Relaxed structures: amorphous Bi19Hf18Ti5Te58 oxide

A learned potential made each cell by melting and quenching, and DFT then relaxed it at 0 K.

A cell of the glass, with its volume free (Bi6Hf6O65Te20Ti2), relaxed in r2SCAN+rVV10:
99
Lattice="11.442 0 0 0 11.442 0 0 0 11.442" pbc="T T T"
O 3.837 2.2 0.24
Hf 2.229 8.805 0.345
O 2.003 6.88 0.398
O 11.415 8.74 0.471
O 6.321 3.304 0.558
O 10.913 5.875 0.788
O 4.231 9.321 0.766
Te 1.466 0.949 0.911
O 1.936 3.956 0.941
Te 3.838 4.166 1.004
O 8.345 1.608 1.111
O 8.01 5.681 1.105
O 5.458 0.023 1.318
Hf 1.281 5.732 1.804
O 8.992 7.986 1.825
Bi 9.894 10.4 1.764
O 0.032 0.484 2.06
Te 6.77 2.076 2.073
Te 7.048 7.181 2.066
O 2.781 0.468 2.177
O 3.225 5.667 2.405
O 2.362 9.083 2.358
Bi 9.953 3.475 2.561
Hf 4.082 10.426 2.552
O 4.355 3.427 2.666
O 6.008 5.75 2.928
O 7.961 11.131 2.92
O 7.769 3.431 2.971
O 5.786 9.142 3.087
O 0.621 7.035 3.312
O 0.702 4.135 3.376
O 9.656 5.306 3.613
Hf 9.943 7.301 3.6
O 10.483 9.342 3.667
O 7.78 7.283 3.85
O 5.338 0.08 3.992
Hf 4.317 5.144 4.03
Ti 1.878 8.32 4.066
O 9.986 2.136 4.212
Te 6.83 10.386 4.19
O 3.259 7.273 4.45
O 2.881 10.217 4.476
Te 1.931 0.454 4.811
Bi 7.436 5.101 4.854
O 5.549 3.706 5.066
Te 0.891 4.435 5.232
O 2.736 4.617 5.154
O 0.288 11.203 5.325
O 5.405 6.203 5.533
O 7.633 2.133 5.607
O 9.883 7.609 5.584
Bi 4.943 8.25 5.597
O 1.033 8.514 5.689
Hf 10.631 9.537 5.713
O 0.894 2.635 5.799
Te 9.551 2.188 6.032
O 8.858 10.613 6.079
Te 5.764 2.107 6.201
O 9.593 4.051 6.215
O 2.616 0.706 6.538
O 6.832 8.348 6.888
O 6.359 11.341 7.03
O 7.724 5.697 7.171
O 3.29 3.106 7.261
O 3.809 8.141 7.453
Ti 1.718 2.024 7.634
Bi 9.825 6.058 7.663
Te 7.884 10.524 7.724
O 6.001 3.02 7.781
O 10.598 9.59 7.807
O 0.23 0.856 7.98
Te 4.034 4.675 7.982
Bi 1.666 7.694 7.968
O 1.722 10.024 8.125
O 0.579 3.45 8.248
O 2.424 5.606 8.187
Te 6.782 7.012 8.247
O 8.733 0.72 8.388
Te 4.016 9.824 8.694
O 8.498 7.413 8.91
Te 0.174 10.706 8.954
O 2.54 1.501 9.305
O 9.823 4.698 9.432
O 5.642 9.11 9.437
O 11.403 7.135 9.611
O 3.919 3.895 9.724
O 2.948 8.638 9.809
Te 4.307 1.915 9.878
Te 0.077 3.965 10
O 6.548 5.376 10.12
O 6.814 0.367 10.341
O 4.348 11.103 10.349
Te 8.561 1.193 10.351
O 10.825 2.399 10.709
O 9.501 11.126 10.861
Te 7.706 4.425 11.144
Te 10.325 7.37 11.159
Te 5.859 10.26 11.326
O 1.59 10.782 11.4

A cell of the glass, with its volume free (Bi6Hf6O65Te20Ti2), relaxed in r2SCAN+rVV10:
99
Lattice="11.4983 0 0 0 11.4983 0 0 0 11.4983" pbc="T T T"
O 2.447 4.099 0.169
Bi 5.526 4.21 0.216
O 8.896 0.509 0.304
O 11.174 2.321 0.587
Te 2.224 5.907 0.655
Hf 2.432 2.138 0.796
O 5.649 8.59 0.794
Bi 7.613 10.323 0.782
O 4.043 6.359 0.921
O 0.267 8.242 0.91
O 9.358 9.087 0.932
Hf 9.145 2.317 1.21
O 1.79 0.148 1.308
O 6.844 2.734 1.306
O 8.901 4.29 1.512
O 6.605 5.854 1.515
O 4.273 2.547 1.621
O 9.45 6.641 2.001
Te 5.752 1.587 2.401
Hf 5.274 7.413 2.406
O 1.527 2.387 2.529
O 10.58 10.944 2.622
Ti 0.642 0.786 2.69
O 8.018 1.06 2.686
O 2.434 5.194 2.703
Te 8.095 5.583 2.74
Bi 10.546 8.371 2.667
O 10.367 1.889 3.011
O 3.126 8 2.97
Te 0.119 4.654 3.282
O 7.159 7.464 3.288
O 5.511 9.29 3.424
O 0.434 6.562 3.456
O 8.306 9.969 3.475
Te 9.364 0.32 3.805
O 5.769 2.512 3.995
O 4.572 6.184 4.028
Te 2.606 6.515 4.088
O 1.153 0.134 4.249
Bi 3.134 10.059 4.262
O 10.096 4.692 4.47
Te 6.988 9.137 4.604
O 1.101 4.24 4.849
O 1.341 8.905 4.838
Te 7.458 3.35 5.223
O 6.685 5.261 5.297
O 6.42 10.873 5.376
Te 11.365 9.819 5.583
O 4.125 8.75 5.731
O 8.072 1.427 5.822
O 10.269 8.286 5.836
Te 5.23 5.997 6.236
O 3.103 11.231 6.219
O 3.754 4.699 6.26
Bi 11.073 3.986 6.405
O 6.21 3.059 6.614
O 8.616 3.958 6.707
Te 6.708 0.677 6.91
Te 9.231 6.837 6.957
O 10.934 6.027 7.064
O 0.667 10.208 7.229
Te 1.853 0.498 7.35
Te 4.634 9.446 7.438
O 6.359 8.532 7.463
O 3.265 2.08 7.557
O 1.433 4.267 7.807
O 5.801 5.316 7.943
Te 3.239 3.911 8
O 7.829 11.025 7.978
O 9.145 8.225 8.234
Hf 7.282 4 8.314
O 3.71 8.166 8.414
O 8.698 5.594 8.527
O 7.414 1.964 8.567
O 2.543 11.15 8.866
Te 1.264 7.086 9.027
Ti 7.523 8.992 8.971
O 10.511 0.99 9.185
Hf 8.543 0.729 9.766
Te 4.995 0.933 9.847
O 5.711 9.679 9.751
O 1.112 8.804 9.878
O 4.958 2.809 9.972
O 11.336 6.42 10.01
O 7.332 7.621 10.142
Te 11.211 2.475 10.177
O 2.606 6.334 10.183
O 8.378 10.15 10.204
O 7.147 4.581 10.319
O 1.468 1.545 10.452
O 9.168 2.686 10.583
Bi 8.713 6.049 10.634
Te 4.741 8.26 10.61
O 6.555 0.668 10.848
Hf 1.966 10.807 10.823
Te 10.748 8.94 10.937
O 11.46 10.662 11.12
O 3.733 0.635 11.235
O 3.344 9.382 11.189

A cell of the glass, with its volume free (Bi8Hf6O66Te20Ti), relaxed in r2SCAN+rVV10:
101
Lattice="11.7442 0 0 0 11.7442 0 0 0 11.7442" pbc="T T T"
Te 6.836 1.781 0.076
Te 3.263 2.476 0.219
O 10.669 7.79 0.239
O 1.825 7.99 0.341
O 8.18 9.618 0.31
O 6.369 5.19 0.395
Te 7.241 6.812 0.41
O 6.041 0.177 0.507
Te 11.45 1.663 0.467
O 1.327 2.639 0.766
O 4.084 9.754 1.344
O 10.326 2.452 1.711
O 9.604 5.49 1.727
O 3.879 7.212 1.755
Hf 4.371 11.702 1.814
O 4.028 2.047 1.858
Te 2.476 5.981 1.952
O 1.05 9.575 2.524
Te 10.322 7.029 2.642
Bi 7.73 10.141 2.7
O 8.785 8.1 2.835
O 3.546 4.772 3.055
O 0.304 4.385 3.153
O 5.865 11.627 3.194
Bi 9.944 3.966 3.278
O 1.735 6.978 3.318
O 3.053 11.361 3.254
Bi 3.067 9.03 3.35
O 5.745 6.417 3.634
O 1.715 2.145 3.75
Te 5.363 4.599 3.947
O 6.399 9.038 4.007
Te 11.737 9.855 4.055
O 0.06 11.713 4.145
O 10.022 6.053 4.248
O 8.99 10.773 4.332
Te 1.443 3.785 4.553
Te 6.942 7.488 4.936
Bi 2.055 0.428 5.025
O 7.702 1.447 4.951
O 4.874 2.219 4.985
Hf 5.928 0.426 5.116
O 7.198 4.793 5.158
O 1.512 9.633 5.173
O 4.438 10.65 5.56
O 11.714 3.26 5.677
O 4.491 4.771 5.679
Te 8.948 0.245 5.876
O 2.733 7.03 6.016
O 5.41 7.557 6.032
Te 0.911 6.696 6.24
O 7.28 11.155 6.42
O 2.614 2.501 6.485
Te 8.212 3.987 6.563
Te 4.47 2.76 6.808
O 7.85 8.449 6.758
Te 9.853 8.344 6.901
O 0.391 0.794 7.035
O 10.12 10.204 6.984
O 5.309 0.964 7.068
Te 4.007 9.683 7.107
Hf 4.276 6.277 7.2
O 0.269 7.99 7.446
O 1.059 5.268 7.493
O 8.719 5.581 7.513
O 6.731 3.664 7.649
Bi 0.573 2.973 7.746
O 8.321 1.213 7.834
O 2.937 11.012 7.91
O 5.594 9.966 8.103
O 10.203 3.312 8.234
O 5.875 6.495 8.447
Te 0.326 11.281 8.42
Hf 6.597 0.128 8.452
O 3.93 4.669 8.469
O 2.925 7.05 8.615
O 9.561 7.99 8.736
Bi 7.136 8.242 8.854
O 10.574 0.347 9.209
Bi 9.772 5.338 9.435
O 4.858 0.386 9.55
Hf 9.257 1.962 9.501
O 7.863 10.571 9.473
O 1.499 0.463 9.635
Te 2.456 5.544 9.647
Bi 6.211 4.65 9.769
Ti 3.298 11.411 9.867
O 7.185 1.526 9.967
O 8.367 3.818 10.044
O 0.622 6.423 10.234
O 3.441 9.676 10.325
O 7.939 6.474 10.384
O 10.897 2.667 10.735
Te 9.211 10.489 10.813
Te 0.364 8.171 10.91
O 3.601 6.178 11.015
O 5.268 2.731 11.262
O 9.049 0.575 11.381
O 5.87 7.879 11.364
O 3.187 0.57 11.699
Hf 3.892 8.255 11.677

A cell of the glass, with its volume free (Bi6Hf7O67Te20Ti2), relaxed in r2SCAN+rVV10:
102
Lattice="11.5493 0 0 0 11.5493 0 0 0 11.5493" pbc="T T T"
O 3.538 3.857 0.126
O 10.514 9.132 0.077
O 3.948 10.509 0.225
O 8.229 10.994 0.28
Te 1.457 0.902 0.368
Hf 9.364 1.061 0.404
O 7.708 2.357 0.727
O 2.379 6.378 0.809
Hf 8.605 9.114 0.843
Te 5.295 0.083 1.031
Te 3.919 5.361 1.186
Bi 2.302 8.838 1.212
O 11.311 0.868 1.283
O 6.599 9 1.482
O 8.91 6.961 1.576
O 3.977 0.601 2.243
O 5.653 3.557 2.215
Te 10.536 6.13 2.417
O 11.408 7.771 2.446
O 9.382 1.558 2.531
Te 7.448 2.948 2.48
O 0.447 3.152 2.59
O 3.995 8.771 2.614
O 9.338 9.579 2.629
O 1.075 10.12 2.61
O 3.019 3.822 2.947
O 6.579 1.364 3.041
Te 5.779 8.334 3.026
Ti 11.058 9.522 3.311
Te 11.122 1.574 3.358
Hf 4.434 2.275 3.359
O 0.78 5.719 3.709
O 9.533 5.946 4.028
Te 1.523 4.042 4.1
O 6.17 9.766 4.145
O 2.544 1.578 4.288
O 10.505 10.994 4.514
O 10.402 2.943 4.592
O 4.911 0.75 4.736
Bi 7.727 11.352 4.682
Te 3.089 11.438 4.928
O 4.911 3.364 5
O 11.29 8.659 4.99
Te 4.777 5.338 5.091
O 7.85 2.072 5.324
O 2.893 5.302 5.267
Te 8.681 7.018 5.532
O 4.91 7.439 5.545
O 2.419 8.695 5.647
O 7.45 5.609 5.791
O 1.34 11.285 6.041
Te 9.164 3.203 6.056
Bi 0.877 7.161 6.122
Hf 11.108 10.288 6.346
O 10.111 6.328 6.577
O 9.055 10.422 6.631
Bi 5.448 1.827 6.655
O 6.727 11.403 6.67
O 3.566 0.361 6.772
Te 3.913 8.484 6.756
O 5.079 5.129 6.918
O 10.08 1.987 7.097
O 7.944 7.44 7.454
O 11.404 8.558 7.485
O 7.333 3.568 7.707
Te 1.893 3.682 7.733
O 3.012 7.171 7.749
O 1.141 1.969 7.837
Ti 1.969 0.156 7.898
O 3.644 2.956 7.851
Hf 6.759 5.76 7.857
Te 7.921 10.691 8.162
O 0.03 11.332 8.189
O 2.462 10.048 8.456
Bi 9.889 7.325 8.677
O 8.558 0.79 8.766
O 5.513 7.081 8.836
O 11.245 3.822 8.867
O 5.766 1.583 9.025
Hf 10.753 1.664 9.027
O 9.464 9.569 9.117
O 0.544 6.31 9.381
O 3.123 0.802 9.457
Te 7.126 2.864 9.481
O 7.993 5.406 9.454
O 2.242 4.027 9.56
Bi 4.218 10.421 9.614
O 5.59 4.024 9.702
Te 3.898 6.672 9.744
Hf 4.015 2.696 9.996
Te 11.226 9.912 10.063
Te 0.274 4.794 10.407
O 3.534 8.397 10.371
O 10.523 0.067 10.466
O 0.851 1.884 10.484
O 9.714 2.428 10.558
O 8.12 7.719 10.8
O 10.049 5.621 11.091
Te 8.173 5.935 11.345
O 1.342 10.68 11.266
O 4.998 6.311 11.42
O 4.907 1.515 11.454

A cell of the glass, with its volume free (Bi6Hf6O65Te20Ti2), relaxed in r2SCAN+rVV10:
99
Lattice="11.7263 0 0 0 11.7263 0 0 0 11.7263" pbc="T T T"
O 6.707 9.815 0.042
O 9.022 5.011 0.115
Te 3.94 1.543 0.188
O 9.678 9.787 0.248
Ti 9.98 6.413 0.447
Te 5.087 7.515 0.385
O 11.514 7.917 0.44
Te 7.934 1.797 0.574
O 1.867 9.337 1.148
O 8.452 7.634 1.283
Te 11.665 9.572 1.313
O 2.799 2.137 1.523
O 9.069 2.641 1.742
O 5.968 6.683 1.849
Bi 11.082 3.803 2.019
O 1.473 4.925 2.007
O 10.538 5.971 2.198
Te 3.179 5.345 2.597
Te 3.132 9.742 2.795
O 2.292 11.394 2.881
Te 7.455 7.657 2.951
O 3.889 3.807 3.388
O 5.15 0.936 3.539
O 7.947 5.979 3.606
O 0.586 2.71 3.667
O 1.929 8.647 3.707
Bi 2.998 1.72 3.791
O 9.165 8.175 3.751
O 10.192 4.119 3.988
Hf 10.016 6.298 4.172
O 2.847 6.121 4.313
O 4.23 10.031 4.487
O 11.333 7.858 4.627
O 7.723 0.027 4.762
Te 6.46 1.442 4.798
O 0.265 5.592 4.898
Te 10.581 9.644 4.906
Te 0.057 3.699 5.208
Hf 1.499 7.392 5.298
O 2.065 3.58 5.571
O 4.49 2.619 5.826
O 0.506 9.908 5.813
Te 3.545 4.658 6.071
O 9.304 5.856 6.093
O 10.308 11.698 6.1
O 2.599 11.651 6.164
Te 7.91 4.595 6.325
Te 3.833 10.244 6.318
O 5.736 0.59 6.428
O 3.012 8.461 6.36
O 9.6 9.025 6.402
O 6.385 5.65 6.535
O 8.231 1.769 6.846
O 2.351 5.989 6.827
Te 8.554 11.627 6.818
O 0.655 7.631 7.222
Te 6.133 7.658 7.346
Bi 0.521 11.441 7.395
Te 4.685 1.913 7.592
O 0.348 2.216 7.655
O 3.553 3.751 7.871
O 6.158 2.928 8.144
O 8.386 4.255 8.138
O 4.595 6.855 8.194
Bi 10.487 8 8.159
Hf 2.439 7.518 8.28
O 7.608 7.178 8.365
O 5.87 9.313 8.363
O 2.422 9.817 8.4
O 9.288 0.426 8.639
O 11.04 9.962 8.781
Hf 8.09 2.164 8.941
Te 11.577 3.514 8.866
O 6.757 0.614 9.413
O 9.989 2.879 9.594
Bi 4.371 4.903 9.649
O 2.351 5.749 9.61
O 11.664 0.631 9.814
O 0.875 7.788 9.751
O 8.343 9.841 9.796
Hf 6.348 10.5 9.858
Bi 7.793 5.662 10.075
O 3.437 8.237 10.195
Te 2.684 9.966 10.291
Hf 10.057 11.001 10.252
O 0.932 3.042 10.415
O 4.355 10.845 10.366
O 9.194 7.289 10.559
O 7.525 2.934 10.839
O 4.067 3.026 10.847
O 2.409 0.809 10.941
O 6.535 7.388 10.907
O 11.514 5.6 11.151
Te 1.348 6.655 11.196
O 9.222 0.813 11.358
Te 0.608 1.369 11.361
Ti 8.216 8.821 11.427
O 4.291 5.889 11.67
O 0.083 10.9 11.68

A cell of the glass, with its volume free (Bi8Hf6O66Te20Ti), relaxed in r2SCAN+rVV10:
101
Lattice="11.5327 0 0 0 11.5327 0 0 0 11.5327" pbc="T T T"
O 7.61 1.138 0.102
O 7.546 3.866 0.102
Bi 0.64 0.711 0.253
Hf 9.091 2.48 0.662
O 3.211 5.279 0.837
Bi 4.138 11.375 0.809
Te 3.443 3.423 1.007
O 9.857 0.566 1.235
O 9.77 4.649 1.244
O 11.145 2.525 1.323
O 0.595 10.107 1.361
Te 0.065 4.363 1.693
O 9.893 7.833 1.706
O 2.288 0.612 1.751
Bi 8.943 10.28 1.754
Bi 2.543 7.119 1.937
Te 8.484 6.498 1.955
O 0.574 6.455 2.23
O 6.698 10.666 2.237
O 3.26 9.704 2.393
O 2.299 3.342 2.616
O 4.808 1.046 2.695
O 8.485 2.557 2.709
Te 1.572 10.446 2.946
Te 6.495 3.556 3.08
O 7.589 7.75 3.183
O 7.218 5.254 3.362
O 11.25 4.04 3.509
Hf 10.966 7.66 3.535
Te 6.276 0.288 3.648
O 9.509 6.112 3.556
O 1.376 8.512 3.636
O 10.564 9.744 3.681
O 4.752 4.165 3.808
O 3.742 6.77 3.757
Te 4.846 8.511 3.831
Te 9.869 1.653 3.857
O 8.731 0.136 4.089
Te 2.968 2.798 4.371
O 5.342 10.447 4.649
O 6.812 2.797 4.755
O 1.097 2.153 4.86
O 0.474 6.605 5.033
Hf 7.956 6.742 5.011
O 2.596 4.482 5.09
O 5.787 7.477 5.168
O 9.632 8.008 5.204
O 3.558 8.928 5.179
O 11.078 0.228 5.389
O 9.566 2.677 5.438
Hf 4.509 5.452 5.46
Te 10.119 9.952 5.538
O 2.482 11.4 5.477
Bi 11.405 4.588 5.558
O 6.561 5.396 5.936
Hf 1.77 7.955 5.968
O 9.192 5.323 6.139
O 0.292 9.351 6.149
Te 1.172 0.879 6.34
Bi 7.67 3.652 6.532
Hf 4.107 10.559 6.506
O 5.004 0.973 6.66
O 2.62 2.346 6.746
O 3.302 6.491 6.727
O 4.846 3.801 6.823
O 7.783 7.72 6.977
O 5.788 9.67 7.252
O 2.867 9.101 7.473
O 0.977 6.988 7.638
Te 6.003 7.852 7.551
Te 4.206 2.283 7.763
O 3.256 11.448 8.225
O 10.791 4.387 8.259
Bi 9.639 6.249 8.331
Bi 9.952 1.618 8.535
Ti 2.416 6.381 8.502
O 2.015 4.635 8.812
O 7.832 5.068 8.944
O 0.638 2.177 8.954
O 8.274 0.232 9.1
O 6.766 2.432 9.171
O 10.771 11.243 9.241
Te 9.267 10.032 9.27
Te 2.428 10.088 9.285
O 4.206 6.623 9.405
O 10.812 8.578 9.35
O 6.496 8.234 9.451
Te 0.455 3.875 9.719
O 4.023 9.365 10.033
Te 6.467 0.858 10.196
Te 6.531 4.467 10.212
O 1.7 7.203 10.211
O 9.94 2.609 10.367
O 10.599 6.158 10.436
Te 5.106 7.666 10.665
O 2.491 11.347 10.781
Te 11.523 7.722 10.88
O 8.934 9.739 11.071
O 4.939 1.636 11.18
O 6.323 6.192 11.168
O 2.113 2.834 11.399
